Relaxed surfaces of GdMnFeO5 (Pbam)

Miller indices refer to the conventional cell with roughly a = 7.4 Å, b = 8.5 Å, c = 5.7 Å. A slab's termination, or an adsorbate's site, needn't be the most stable one. Unless it was free, the lattice is the bulk crystal's, which may come from another functional.

A (100) slab (8 Fe, 8 Gd, 8 Mn and 40 O atoms, net moment 44 μB), relaxed in r2SCAN:
64
Lattice="5.6849 0 0 0 8.5748 0 0 0 28.759" pbc="T T F"
O 0 0.513 7.739
O 2.842 0.545 7.783
Gd 0 2.697 8.125
Fe 2.842 5.615 8.335
O 1.501 6.785 8.327
O 4.184 6.785 8.327
O 1.56 4.268 8.633
O 4.125 4.268 8.633
Mn 1.463 8.573 8.852
Mn 4.222 8.573 8.852
O 1.376 1.786 9.643
O 4.309 1.786 9.643
Fe 2.842 3.039 9.644
Gd 0 5.803 9.842
O 0 8.11 10.066
O 2.842 8.171 10.071
O 0 3.808 11.315
O 2.842 3.769 11.357
Gd 0 1.406 11.584
Fe 2.842 7.331 11.727
O 1.388 6.022 11.786
O 4.297 6.022 11.786
Mn 1.43 4.288 12.499
Mn 4.255 4.288 12.499
O 1.522 8.547 12.607
O 4.163 8.547 12.607
O 1.403 2.546 13.243
O 4.282 2.546 13.243
Fe 2.842 1.223 13.386
O 2.842 4.846 13.615
Gd 0 7.102 13.563
O 0 4.741 13.669
O 0 0.454 15.09
O 2.842 0.559 15.143
Gd 0 2.814 15.196
Fe 2.842 5.511 15.373
O 1.403 6.834 15.516
O 4.282 6.834 15.516
O 1.522 4.259 16.152
O 4.163 4.259 16.152
Mn 1.43 0 16.26
Mn 4.255 0 16.26
O 1.388 1.735 16.973
O 4.297 1.735 16.973
Fe 2.842 3.044 17.032
Gd 0 5.694 17.175
O 0 8.096 17.444
O 2.842 8.056 17.402
O 0 3.822 18.693
O 2.842 3.883 18.688
Gd 0 1.515 18.917
O 1.376 6.074 19.116
O 4.309 6.074 19.116
Fe 2.842 7.326 19.115
Mn 1.463 4.286 19.907
Mn 4.222 4.286 19.907
O 1.56 8.555 20.126
O 4.125 8.555 20.126
Fe 2.842 1.327 20.424
O 1.501 2.497 20.432
O 4.184 2.497 20.432
Gd 0 6.984 20.634
O 0 4.8 21.02
O 2.842 4.832 20.976

A (201) slab (16 Fe, 16 Gd, 16 Mn and 80 O atoms, net moment 88 μB), relaxed in r2SCAN:
128
Lattice="8.5748 0 0 0 13.5461 0 0 0 27.4711" pbc="T T F"
O 1.718 4.297 7.888
O 2.57 11.07 7.888
O 8.014 5.724 8.2
O 4.848 12.497 8.2
Mn 8.558 3.983 8.544
O 4.127 4.103 8.451
Mn 4.304 10.756 8.544
O 0.161 10.876 8.451
O 0.447 2.206 8.587
Gd 2.716 2.277 8.563
Gd 1.572 9.05 8.563
O 3.841 8.979 8.587
Fe 2.906 5.422 8.68
Fe 1.381 12.195 8.68
O 6.851 3.478 9.021
O 6.011 10.252 9.021
O 1.726 6.751 9.239
O 2.561 13.524 9.239
O 4.794 1.435 9.612
O 8.068 8.208 9.612
Fe 5.527 4.669 9.683
O 4.207 6.272 9.709
Fe 7.335 11.442 9.683
O 0.081 13.045 9.709
Gd 7.217 1.347 9.827
Mn 8.478 6.372 9.803
Gd 5.645 8.12 9.827
Mn 4.385 13.145 9.803
O 0.457 4.582 10.16
O 3.831 11.355 10.16
O 6.753 6.02 10.472
O 6.109 12.793 10.472
O 2.562 2.348 10.783
O 1.725 9.121 10.783
O 4.857 3.791 11.239
O 8.005 10.564 11.239
Mn 4.337 1.983 11.406
Mn 8.525 8.756 11.406
Gd 1.504 0.19 11.491
O 0.039 2.013 11.527
Gd 2.783 6.963 11.491
O 4.249 8.786 11.527
O 3.855 0.176 11.623
Fe 1.245 3.59 11.556
O 0.432 6.949 11.623
Fe 3.042 10.363 11.556
O 6.058 1.56 12.001
O 6.804 8.333 12.001
O 2.548 4.764 12.38
O 1.739 11.537 12.38
O 4.747 6.179 12.749
O 8.115 12.952 12.749
Gd 7.118 6.08 12.847
Gd 5.744 12.853 12.847
Fe 7.35 2.709 12.91
O 0.009 4.256 12.94
Mn 4.301 4.344 12.948
Fe 5.512 9.482 12.91
O 4.279 11.029 12.94
Mn 8.561 11.117 12.948
O 3.752 2.548 13.103
O 0.535 9.321 13.103
O 6.032 3.974 13.595
O 6.831 10.747 13.595
O 1.744 0.334 13.877
O 2.543 7.107 13.877
O 8.039 1.759 14.368
O 4.823 8.532 14.368
O 4.296 0.051 14.531
Mn 4.274 6.736 14.524
O 8.566 6.824 14.531
Mn 0.013 13.509 14.524
Fe 3.062 1.599 14.561
Gd 1.457 5 14.624
Fe 1.225 8.372 14.561
Gd 2.83 11.773 14.624
O 3.828 4.902 14.722
O 0.46 11.675 14.722
O 6.027 6.316 15.091
O 6.835 13.09 15.091
O 1.771 2.747 15.47
O 2.516 9.52 15.47
O 8.143 4.131 15.848
O 4.719 10.904 15.848
Fe 5.533 0.717 15.915
O 4.326 2.295 15.944
Fe 7.33 7.49 15.915
O 8.536 9.068 15.944
Gd 5.792 4.117 15.981
Gd 7.07 10.89 15.981
Mn 0.049 2.325 16.065
Mn 4.238 9.098 16.065
O 0.57 0.516 16.232
O 3.718 7.289 16.232
O 6.849 1.96 16.688
O 6.013 8.733 16.688
O 1.822 5.061 16.999
O 2.465 11.834 16.999
O 8.118 6.499 17.311
O 4.744 13.272 17.311
Gd 2.93 2.96 17.644
Gd 1.358 9.733 17.644
Mn 0.097 4.708 17.668
Mn 4.19 11.481 17.668
O 4.368 4.808 17.762
Fe 3.048 6.411 17.788
O 8.494 11.581 17.762
Fe 1.24 13.184 17.788
O 0.507 2.872 17.859
O 3.781 9.645 17.859
O 6.849 4.33 18.233
O 6.013 11.103 18.233
O 2.564 0.829 18.45
O 1.724 7.602 18.45
Fe 5.668 5.658 18.791
Fe 7.194 12.431 18.791
Mn 4.271 0.324 18.927
Gd 7.003 2.03 18.908
O 4.734 2.101 18.884
Mn 0.017 7.097 18.927
Gd 5.859 8.804 18.908
O 8.128 8.874 18.884
O 8.414 0.204 19.02
O 4.448 6.977 19.02
O 0.561 5.356 19.271
O 3.726 12.129 19.271
O 6.005 0.01 19.583
O 6.857 6.783 19.583

A (110) slab (8 Fe, 8 Gd, 8 Mn and 40 O atoms, net moment 42 μB), relaxed in r2SCAN with the first 22 atoms held:
64
Lattice="5.6849 0 0 0 11.3027 0 0 0 26.5529" pbc="T T F"
Gd 0 5.695 11.985
Fe 2.842 11.073 11.988
O 1.524 3.944 12.175
O 4.161 3.944 12.175
O 1.524 9.595 12.175
O 4.161 9.595 12.175
Gd 0 2.192 12.365
Fe 2.842 8.117 12.362
O 1.393 7.174 13.276
O 4.292 7.174 13.276
Fe 2.842 3.536 13.608
O 0 0.29 13.775
O 2.842 0.389 13.757
Gd 0 9.142 13.878
O 1.393 2.489 14.401
O 4.292 2.489 14.401
O 0 5.223 14.392
O 2.842 5.19 14.487
Mn 1.431 0.691 14.968
Mn 4.254 0.691 14.968
Mn 1.431 6.342 14.968
Mn 4.254 6.342 14.968
O 1.151 2.677 7.784
O 0.034 6.76 8.19
O 2.872 6.884 8.2
Fe 2.874 9.944 8.353
Gd 0.093 4.492 8.453
O 2.854 0.479 8.633
O 5.621 0.473 8.79
O 1.434 9.047 8.897
O 4.303 9.051 8.917
Mn 1.346 1.645 9.206
Mn 1.477 7.206 9.333
Mn 4.27 7.194 9.341
Mn 4.238 1.451 9.468
O 2.909 2.723 9.704
O 1.428 5.369 9.948
O 5.593 2.668 9.959
O 4.314 5.379 9.958
Gd 0.052 10.032 10.476
O 2.865 7.474 10.611
O 0.032 7.588 10.586
Fe 2.872 4.307 10.728
O 1.449 0.72 11.006
O 4.287 0.684 11.055
O 2.822 7.492 15.475
O 0.007 7.449 15.554
O 1.386 10.198 15.558
O 4.254 10.187 15.558
O 2.847 1.049 16.141
Gd 0.082 3.501 16.112
O 0.003 1.102 16.172
Fe 2.752 9.083 16.551
O 1.432 5.479 16.707
O 4.27 5.537 16.686
Fe 2.885 4.444 17.291
Gd 5.482 10.459 17.485
O 1.732 3.129 17.738
O 4.217 3.301 17.743
O 4.201 8.64 17.747
Gd 5.68 7.087 17.788
O 1.338 8.772 17.831
Fe 3.13 1.734 17.898
O 4.042 0.409 18.627

A (121) slab (16 Fe, 16 Gd, 16 Mn and 80 O atoms, net moment 80 μB), relaxed in r2SCAN:
128
Lattice="9.3028 0 0 -2.3548 12.4307 0 0 0 28.0988" pbc="T T F"
O 4.915 0.253 7.706
O 4.668 3.869 7.841
O 2.059 4.482 8.57
O -1.949 11.456 8.58
O 7.389 1.511 8.721
O 8.326 5.007 8.714
Mn 3.879 5.123 8.724
O 0.235 8.654 8.659
Mn 2.443 11.442 8.787
Gd 7.395 9.205 8.874
Fe 8.111 3.168 9.036
O 5.355 6.207 8.976
Fe 1.759 0.233 9.194
Gd 5.079 2.17 9.195
O 2.682 1.848 9.257
Gd 0.73 6.375 9.308
O 2.998 6.776 9.337
O 2.591 9.613 9.32
O 0.741 11.3 9.267
Fe 3.906 8.346 9.762
Fe 6.818 5.601 9.902
O 5.398 9.571 9.94
Gd 5.657 12.131 9.942
O 0.315 2.748 10.087
Mn 2.052 3.449 10.08
Mn 0.887 9.57 10.119
O 6.663 3.618 10.201
O 7.825 7.248 10.158
O 3.291 12.125 10.169
O 3.84 4.114 10.253
O -0.916 9.716 10.805
O 0.88 0.305 10.87
O 1.476 5.02 11.073
O 0.913 7.975 11.113
O 7.827 1.242 11.684
O 4.879 1.748 11.705
O 3.827 8.131 11.66
O 1.469 10.527 11.699
Mn 0.339 1.891 11.751
O 2.056 2.578 11.837
O 6.067 5.574 11.765
Mn -0.888 8.035 11.75
Gd 3.706 5.783 11.895
Fe 2.383 12.245 11.955
Fe 5.288 9.401 12.149
O 6.08 11.137 12.225
Gd 6.567 3.209 12.408
O 6.657 8.152 12.432
O -0.863 6.373 12.572
Gd -0.779 11.254 12.59
O -0.303 3.362 12.696
Fe 0.531 5.127 12.786
Fe 3.451 2.239 13.008
Gd 2.099 8.693 13.134
O 3.28 0.258 13.214
O 4.386 3.937 13.228
O 3.754 11.972 13.202
Mn 7.864 0.215 13.275
O 1.987 6.363 13.333
Mn 6.684 6.438 13.264
O -0.276 8.955 13.282
O 0.36 0.827 13.356
O 4.896 6.454 13.911
O 4.346 9.491 13.864
O 7.312 1.738 14.235
O 6.762 4.775 14.188
O 1.995 10.402 14.743
O 2.63 2.274 14.817
Mn 4.974 4.791 14.834
O 0.368 4.866 14.765
Mn 3.793 11.014 14.824
O 7.272 7.292 14.871
O -0.926 10.971 14.885
O 5.549 11.687 14.897
Gd 0.256 2.536 14.965
Fe -1.096 8.99 15.09
Fe 1.824 6.102 15.313
O 2.658 7.867 15.403
O 3.218 4.856 15.527
Gd 0.779 12.405 15.509
O 5.001 3.077 15.667
Gd 5.091 8.02 15.691
O 5.578 0.092 15.874
Fe 6.37 1.828 15.95
Fe 6.919 11.414 16.144
Gd 7.951 5.445 16.203
Mn 3.243 3.193 16.348
O 5.591 5.655 16.333
O 0.299 8.651 16.262
Mn 2.016 9.338 16.348
O 0.886 0.702 16.4
O 7.83 3.098 16.439
O 6.778 9.48 16.394
O 3.83 9.986 16.415
O 1.441 3.254 16.986
O 0.879 6.208 17.026
O 1.475 10.924 17.229
O 3.271 1.513 17.294
O 7.818 7.114 17.845
O 3.832 3.981 17.941
O 4.994 7.611 17.898
O 6.012 11.534 17.93
Mn 1.468 1.658 17.98
Mn 0.303 7.779 18.019
O 2.04 8.481 18.012
O 6.259 1.658 18.159
Fe 4.84 5.628 18.197
Gd 3.645 11.528 18.156
Fe 7.752 2.883 18.337
O -0.236 1.616 18.779
O -0.643 4.453 18.762
Gd 1.624 4.854 18.791
O -0.327 9.38 18.842
O -0.741 12.36 18.832
Gd 6.578 9.059 18.904
Fe 0.595 10.996 18.905
O 6.303 5.022 19.123
Fe 3.547 8.061 19.063
Gd 4.263 2.024 19.224
Mn 6.86 12.217 19.312
O 2.12 2.575 19.44
Mn 7.779 6.106 19.374
O 3.331 6.222 19.384
O 4.268 9.717 19.378
O 0.296 6.747 19.529
O 1.949 12.203 19.519
O 6.99 7.36 20.258
O 6.743 10.976 20.393
